Relaxed crystal structures

LaCo2Ge2 (I4/mmm), relaxed in PBEsol:
{"group": "I4/mmm", "cell": {"a": 4.005, "c": 10.31}, "sites": [["La", "2a", 0, 0, 0], ["Co", "4d", 0, 0.5, 0.25], ["Ge", "4e", 0, 0, 0.3651]]}

KLaCo4Ge2As2 (P4/mmm), relaxed in r2SCAN:
{"group": "P4/mmm", "cell": {"a": 4.066, "c": 11.444}, "sites": [["La", "1a", 0, 0, 0], ["K", "1d", 0.5, 0.5, 0.5], ["Co", "4i", 0, 0.5, 0.2253], ["Ge", "2h", 0.5, 0.5, 0.1217], ["As", "2g", 0, 0, 0.3248]]}

CsLaCo2Ni2Ge4 (P-4m2), relaxed in r2SCAN:
{"group": "P-4m2", "cell": {"a": 4.134, "c": 12.172}, "sites": [["La", "1a", 0, 0, 0], ["Cs", "1c", 0.5, 0.5, 0.5], ["Co", "2g", 0, 0.5, 0.2058], ["Ni", "2g", 0, 0.5, 0.7923], ["Ge", "2f", 0.5, 0.5, 0.1158], ["Ge", "2e", 0, 0, 0.2969]]}

KLaFe2Co2As4 (P-4m2), relaxed in r2SCAN:
{"group": "P-4m2", "cell": {"a": 3.951, "c": 12.673}, "sites": [["La", "1a", 0, 0, 0], ["K", "1c", 0.5, 0.5, 0.5], ["Co", "2g", 0, 0.5, 0.2308], ["Fe", "2g", 0, 0.5, 0.7683], ["As", "2f", 0.5, 0.5, 0.1238], ["As", "2e", 0, 0, 0.3374]]}

BaLa2Co5NiSi6 (I-4m2), relaxed in r2SCAN:
{"group": "I-4m2", "cell": {"a": 4.051, "c": 31.496}, "sites": [["Ba", "2a", 0, 0, 0], ["La", "4e", 0, 0, 0.6716], ["Co", "4f", 0, 0.5, 0.0933], ["Co", "4f", 0, 0.5, 0.9068], ["Co", "2c", 0, 0.5, 0.25], ["Ni", "2d", 0, 0.5, 0.75], ["Si", "4e", 0, 0, 0.5628], ["Si", "4e", 0, 0, 0.1265], ["Si", "4e", 0, 0, 0.2144]]}

CsNi2Ge2 (I4/mmm), relaxed in r2SCAN:
{"group": "I4/mmm", "cell": {"a": 3.897, "c": 15.138}, "sites": [["Cs", "2a", 0, 0, 0], ["Ni", "4d", 0, 0.5, 0.25], ["Ge", "4e", 0, 0, 0.3334]]}

CsLa4Ni9ZnGe10 (I-4m2), relaxed in r2SCAN:
{"group": "I-4m2", "cell": {"a": 4.173, "c": 54.124}, "sites": [["Cs", "2a", 0, 0, 0], ["La", "4e", 0, 0, 0.6112], ["La", "4e", 0, 0, 0.2021], ["Ni", "4f", 0, 0.5, 0.0644], ["Ni", "4f", 0, 0.5, 0.9356], ["Ni", "4f", 0, 0.5, 0.1563], ["Ni", "4f", 0, 0.5, 0.8439], ["Ni", "2c", 0, 0.5, 0.25], ["Zn", "2d", 0, 0.5, 0.75], ["Ge", "4e", 0, 0, 0.5455], ["Ge", "4e", 0, 0, 0.0845], ["Ge", "4e", 0, 0, 0.1352], ["Ge", "4e", 0, 0, 0.6773], ["Ge", "4e", 0, 0, 0.7258]]}

CsLa4Ni9ZnGe10 (Cc), relaxed in r2SCAN:
{"group": "Cc", "cell": {"a": 53.977, "b": 4.208, "c": 8.347, "beta": 94.39}, "sites": [["Cs", "4a", 0, 0.002, 0.0001], ["La", "4a", 0.1112, 0.4955, 0.343], ["La", "4a", 0.2021, 0.0012, 0.6434], ["La", "4a", 0.2978, 0.4986, 0.9417], ["La", "4a", 0.3887, 0.0043, 0.7324], ["Ni", "4a", 0.0641, 0.0985, 0.3255], ["Ni", "4a", 0.0642, 0.4127, 0.0329], ["Ni", "4a", 0.1559, 0.009, 0.8637], ["Ni", "4a", 0.1561, 0.481, 0.1234], ["Ni", "4a", 0.25, 0.4997, 0.6665], ["Ni", "4a", 0.3441, 0.0163, 0.4667], ["Ni", "4a", 0.3437, 0.4947, 0.2095], ["Ni", "4a", 0.4358, 0.0866, 0.469], ["Ni", "4a", 0.4358, 0.4014, 0.7615], ["Zn", "4a", 0.2499, 0.0008, 0.4182], ["Ge", "4a", 0.0476, 0.4055, 0.7667], ["Ge", "4a", 0.0822, 0.0727, 0.5881], ["Ge", "4a", 0.1354, 0.015, 0.6045], ["Ge", "4a", 0.1771, 0.4936, 0.3828], ["Ge", "4a", 0.2258, 0.4995, 0.9049], ["Ge", "4a", 0.2742, 0.0001, 0.1802], ["Ge", "4a", 0.3229, 0.004, 0.7054], ["Ge", "4a", 0.3646, 0.4869, 0.9706], ["Ge", "4a", 0.4178, 0.428, 0.006], ["Ge", "4a", 0.4524, 0.0945, 0.2194]]}

CsLa4Ni9ZnGe10 (Cc), relaxed in r2SCAN:
{"group": "Cc", "cell": {"a": 52.973, "b": 4.23, "c": 8.382, "beta": 94.52}, "sites": [["Cs", "4a", 0, 0.0099, 0.0032], ["La", "4a", 0.1114, 0.4937, 0.3462], ["La", "4a", 0.2021, 0.0033, 0.6428], ["La", "4a", 0.2977, 0.4972, 0.9409], ["La", "4a", 0.3885, 0.0063, 0.7345], ["Ni", "4a", 0.0646, 0.0986, 0.3278], ["Ni", "4a", 0.0649, 0.4188, 0.034], ["Ge", "4a", 0.1559, 0.004, 0.8701], ["Ge", "4a", 0.1559, 0.489, 0.1192], ["Ni", "4a", 0.25, 0.501, 0.6661], ["Ge", "4a", 0.3441, 0.0106, 0.4633], ["Ge", "4a", 0.3439, 0.4964, 0.2145], ["Ni", "4a", 0.435, 0.0809, 0.4693], ["Ni", "4a", 0.4353, 0.4014, 0.7631], ["Zn", "4a", 0.2499, 0.0003, 0.417], ["Ge", "4a", 0.0489, 0.4011, 0.7667], ["Ge", "4a", 0.0852, 0.0565, 0.5887], ["Ni", "4a", 0.1327, 0.0116, 0.6085], ["Ni", "4a", 0.1781, 0.4967, 0.3803], ["Ge", "4a", 0.224, 0.5002, 0.9036], ["Ge", "4a", 0.276, -0.0007, 0.1801], ["Ni", "4a", 0.3219, 0.003, 0.7024], ["Ni", "4a", 0.3672, 0.4889, 0.976], ["Ge", "4a", 0.4147, 0.4438, 0.0036], ["Ge", "4a", 0.451, 0.0988, 0.218]]}
